Relaxed structures from a DFT study of CCHCH(O)CH2CC adsorbed on W(110)

They can include metastable forms and reference structures, such as a clean host or a free molecule. Learned potentials proposed many of the starting structures, and made any amorphous part.

A slab (C6H4OW64), relaxed in rev-vdW-DF2 with the first 32 atoms held:
75
Lattice="10.9878 0 0 -3.6626 10.3594 0 0 0 22.5" pbc="T T F"
W 0 0 6
W 2.747 0 6
W 5.494 0 6
W 8.241 0 6
W -0.916 2.59 6
W 1.831 2.59 6
W 4.578 2.59 6
W 7.325 2.59 6
W -1.831 5.18 6
W 0.916 5.18 6
W 3.663 5.18 6
W 6.41 5.18 6
W -2.747 7.769 6
W 0 7.769 6
W 2.747 7.769 6
W 5.494 7.769 6
W 0.916 1.295 8.243
W 3.663 1.295 8.243
W 6.41 1.295 8.243
W 9.156 1.295 8.243
W 0 3.885 8.243
W 2.747 3.885 8.243
W 5.494 3.885 8.243
W 8.241 3.885 8.243
W -0.916 6.475 8.243
W 1.831 6.475 8.243
W 4.578 6.475 8.243
W 7.325 6.475 8.243
W -1.831 9.064 8.243
W 0.916 9.064 8.243
W 3.663 9.064 8.243
W 6.41 9.064 8.243
W 3.679 5.199 10.446
W 8.23 0.013 10.499
W -0.917 2.59 10.522
W 1.832 2.585 10.502
W 4.58 2.583 10.509
W 7.324 2.6 10.507
W -1.804 5.179 10.476
W 0.922 5.175 10.495
W 6.434 5.19 10.483
W 0.002 7.765 10.486
W 2.748 7.769 10.475
W 5.495 7.778 10.485
W 8.241 7.767 10.495
W -0.941 10.351 10.482
W 1.826 10.357 10.477
W 7.316 10.355 10.479
W 1.823 6.485 12.641
W 4.567 6.482 12.64
W 7.314 6.476 12.641
W -1.825 9.035 12.642
W 0.918 9.009 12.617
W 3.665 9.041 12.649
W 0.932 1.276 12.738
W 3.646 1.258 12.705
W 9.173 1.267 12.664
W 2.754 3.935 12.658
W 8.198 3.874 12.748
W 5.434 3.971 12.684
W -0.937 6.448 12.658
W 6.417 9.082 12.651
W 6.398 1.237 12.757
W -0.035 3.902 12.775
C 1.313 3.016 14.015
C 6.844 2.964 14.036
O 4.963 1.071 14.32
C 2.542 2.344 14.254
C 5.731 3.257 14.887
C 4.84 2.107 15.337
C 3.331 2.34 15.57
H 5.797 4.098 15.591
H 3.173 3.296 16.096
H 2.949 1.537 16.224
H 5.276 1.677 16.261

A slab (C6H4OW64), relaxed in rev-vdW-DF2 with the first 32 atoms held:
75
Lattice="10.9878 0 0 -3.6626 10.3594 0 0 0 22.5" pbc="T T F"
W 0 0 6
W 2.747 0 6
W 5.494 0 6
W 8.241 0 6
W -0.916 2.59 6
W 1.831 2.59 6
W 4.578 2.59 6
W 7.325 2.59 6
W -1.831 5.18 6
W 0.916 5.18 6
W 3.663 5.18 6
W 6.41 5.18 6
W -2.747 7.769 6
W 0 7.769 6
W 2.747 7.769 6
W 5.494 7.769 6
W 0.916 1.295 8.243
W 3.663 1.295 8.243
W 6.41 1.295 8.243
W 9.156 1.295 8.243
W 0 3.885 8.243
W 2.747 3.885 8.243
W 5.494 3.885 8.243
W 8.241 3.885 8.243
W -0.916 6.475 8.243
W 1.831 6.475 8.243
W 4.578 6.475 8.243
W 7.325 6.475 8.243
W -1.831 9.064 8.243
W 0.916 9.064 8.243
W 3.663 9.064 8.243
W 6.41 9.064 8.243
W 10.968 0.012 10.509
W -0.91 2.609 10.463
W 1.834 2.587 10.504
W 4.578 2.591 10.491
W 7.336 2.608 10.479
W -1.829 5.19 10.49
W 0.921 5.177 10.499
W 3.671 5.174 10.505
W 6.419 5.194 10.463
W -0.01 7.769 10.486
W 2.723 7.76 10.471
W 5.493 7.765 10.492
W 8.23 7.774 10.5
W -0.926 10.335 10.468
W 1.821 10.348 10.51
W 4.579 10.354 10.505
W 0.883 1.301 12.636
W 8.25 3.903 12.645
W 1.821 6.48 12.644
W 4.571 6.473 12.644
W 7.315 6.463 12.649
W -1.82 9.089 12.65
W 3.596 1.307 12.669
W 9.099 1.299 12.733
W 6.406 1.364 12.658
W -0.029 3.88 12.65
W 5.506 3.883 12.696
W -0.908 6.503 12.657
W 3.695 8.993 12.677
W 0.891 9.077 12.725
W 2.691 3.923 12.78
W 6.438 9.049 12.777
C 4.002 2.982 14.022
O 2.445 9.968 14.037
C 5.102 9.944 14.052
C 5.125 2.14 14.216
C 8.094 0.62 14.8
C 6.635 0.337 15.205
C 5.684 1.523 15.503
H 8.638 1.175 15.581
H 4.847 1.17 16.131
H 6.239 2.282 16.081
H 2.964 9.986 16.055

A slab (C6H4OW64), relaxed in rev-vdW-DF2 with the first 32 atoms held:
75
Lattice="10.9878 0 0 -3.6626 10.3594 0 0 0 22.5" pbc="T T F"
W 0 0 6
W 2.747 0 6
W 5.494 0 6
W 8.241 0 6
W -0.916 2.59 6
W 1.831 2.59 6
W 4.578 2.59 6
W 7.325 2.59 6
W -1.831 5.18 6
W 0.916 5.18 6
W 3.663 5.18 6
W 6.41 5.18 6
W -2.747 7.769 6
W 0 7.769 6
W 2.747 7.769 6
W 5.494 7.769 6
W 0.916 1.295 8.243
W 3.663 1.295 8.243
W 6.41 1.295 8.243
W 9.156 1.295 8.243
W 0 3.885 8.243
W 2.747 3.885 8.243
W 5.494 3.885 8.243
W 8.241 3.885 8.243
W -0.916 6.475 8.243
W 1.831 6.475 8.243
W 4.578 6.475 8.243
W 7.325 6.475 8.243
W -1.831 9.064 8.243
W 0.916 9.064 8.243
W 3.663 9.064 8.243
W 6.41 9.064 8.243
W 2.74 0.005 10.485
W 10.977 0.003 10.502
W -0.906 2.605 10.482
W 1.831 2.6 10.498
W 4.576 2.596 10.488
W 7.343 2.593 10.524
W -1.806 5.188 10.479
W 0.93 5.192 10.475
W 3.678 5.17 10.491
W 6.42 5.164 10.505
W 2.75 7.745 10.475
W -2.746 7.77 10.485
W 0 7.772 10.49
W 5.486 7.767 10.491
W 1.823 10.337 10.476
W 4.556 10.343 10.47
W 6.261 1.296 12.646
W 2.781 3.874 12.647
W -0.913 6.482 12.643
W 1.851 6.478 12.634
W 7.343 6.517 12.635
W 6.459 9.025 12.647
W 0.914 9.06 12.632
W 9.155 1.239 12.709
W 3.63 1.293 12.674
W -0.017 3.89 12.701
W 4.608 6.479 12.658
W -1.817 9.05 12.671
W 3.688 9.105 12.725
W 0.967 1.248 12.757
W 5.478 3.917 12.753
W 8.264 3.921 12.756
C 7.693 0.417 14.013
C -0.313 2.156 14.002
C 9.482 2.857 14.272
O 6.917 3.647 14.31
C 6.882 1.216 14.872
C 7.255 2.624 15.336
H 6.147 0.718 15.515
C 8.747 2.863 15.607
H 8.866 3.838 16.107
H 6.643 2.888 16.212
H 9.145 2.078 16.269

A slab (C6H4OW64), relaxed in rev-vdW-DF2 with the first 32 atoms held:
75
Lattice="10.9878 0 0 -3.6626 10.3594 0 0 0 22.5" pbc="T T F"
W 0 0 6
W 2.747 0 6
W 5.494 0 6
W 8.241 0 6
W -0.916 2.59 6
W 1.831 2.59 6
W 4.578 2.59 6
W 7.325 2.59 6
W -1.831 5.18 6
W 0.916 5.18 6
W 3.663 5.18 6
W 6.41 5.18 6
W -2.747 7.769 6
W 0 7.769 6
W 2.747 7.769 6
W 5.494 7.769 6
W 0.916 1.295 8.243
W 3.663 1.295 8.243
W 6.41 1.295 8.243
W 9.156 1.295 8.243
W 0 3.885 8.243
W 2.747 3.885 8.243
W 5.494 3.885 8.243
W 8.241 3.885 8.243
W -0.916 6.475 8.243
W 1.831 6.475 8.243
W 4.578 6.475 8.243
W 7.325 6.475 8.243
W -1.831 9.064 8.243
W 0.916 9.064 8.243
W 3.663 9.064 8.243
W 6.41 9.064 8.243
W 2.744 0.017 10.524
W 5.476 0.004 10.505
W -0.909 2.581 10.502
W 1.842 2.604 10.482
W 4.577 2.616 10.479
W 7.326 2.591 10.485
W -1.824 5.174 10.485
W 0.926 5.182 10.498
W 3.669 5.198 10.475
W 6.412 5.181 10.49
W 0.007 7.769 10.488
W 2.733 7.781 10.491
W 5.47 7.764 10.475
W 8.222 7.754 10.475
W 7.317 10.333 10.47
W 4.578 10.35 10.491
W 6.443 1.326 12.636
W 9.103 1.328 12.647
W 5.5 3.89 12.643
W 1.81 6.503 12.647
W 4.575 6.494 12.634
W 7.321 6.471 12.632
W -1.78 8.924 12.645
W 0.863 1.275 12.709
W 2.758 3.87 12.701
W 8.223 3.893 12.671
W -0.906 6.443 12.674
W 3.656 9.094 12.658
W 6.439 9.101 12.725
W 3.689 1.328 12.756
W -0.062 3.917 12.757
W 0.951 9.061 12.753
C 1.222 3.013 14.001
C -3.088 9.979 14.012
C 2.28 2.121 14.273
O 0.218 10.328 14.311
C -2.062 9.481 14.869
C -0.861 10.303 15.335
H -2.287 8.622 15.512
C 2.528 1.43 15.607
H 3.406 1.867 16.109
H -0.409 9.814 16.211
H 1.653 1.542 16.268

A slab (C6H4OW64), relaxed in rev-vdW-DF2 with the first 32 atoms held:
75
Lattice="10.9878 0 0 -3.6626 10.3594 0 0 0 22.5" pbc="T T F"
W 0 0 6
W 2.747 0 6
W 5.494 0 6
W 8.241 0 6
W -0.916 2.59 6
W 1.831 2.59 6
W 4.578 2.59 6
W 7.325 2.59 6
W -1.831 5.18 6
W 0.916 5.18 6
W 3.663 5.18 6
W 6.41 5.18 6
W -2.747 7.769 6
W 0 7.769 6
W 2.747 7.769 6
W 5.494 7.769 6
W 0.916 1.295 8.243
W 3.663 1.295 8.243
W 6.41 1.295 8.243
W 9.156 1.295 8.243
W 0 3.885 8.243
W 2.747 3.885 8.243
W 5.494 3.885 8.243
W 8.241 3.885 8.243
W -0.916 6.475 8.243
W 1.831 6.475 8.243
W 4.578 6.475 8.243
W 7.325 6.475 8.243
W -1.831 9.064 8.243
W 0.916 9.064 8.243
W 3.663 9.064 8.243
W 6.41 9.064 8.243
W 5.496 0.042 10.447
W 7.318 10.316 10.447
W 2.749 0.001 10.504
W 1.824 2.592 10.488
W 4.561 2.606 10.495
W 7.326 2.593 10.484
W 10.073 2.564 10.49
W 0.921 5.19 10.547
W 3.653 5.207 10.483
W 6.414 5.178 10.478
W 9.155 5.161 10.473
W -2.73 7.752 10.495
W 0.013 7.765 10.491
W 2.731 7.8 10.498
W 5.493 7.762 10.489
W 4.576 10.356 10.495
W 6.383 1.299 12.632
W 9.146 1.288 12.636
W 4.603 6.495 12.615
W 3.671 9.066 12.636
W 6.429 9.064 12.642
W 0.891 1.233 12.655
W 3.659 1.324 12.694
W -0.065 3.842 12.737
W 2.828 3.919 12.732
W 5.521 3.904 12.651
W 8.242 3.883 12.653
W 7.341 6.46 12.654
W -1.84 9.055 12.671
W 0.92 9.117 12.692
W -0.945 6.429 12.761
W 1.82 6.483 12.834
C 1.493 2.717 13.935
C 0.386 7.814 14.095
O 2.434 5.186 14.389
C 0.144 6.565 14.577
C 0.797 3.517 14.889
C 1.513 4.723 15.43
H 0.065 3.059 15.567
C 0.599 5.881 15.827
H 2.158 4.435 16.283
H -0.257 5.482 16.397
H 1.141 6.595 16.467
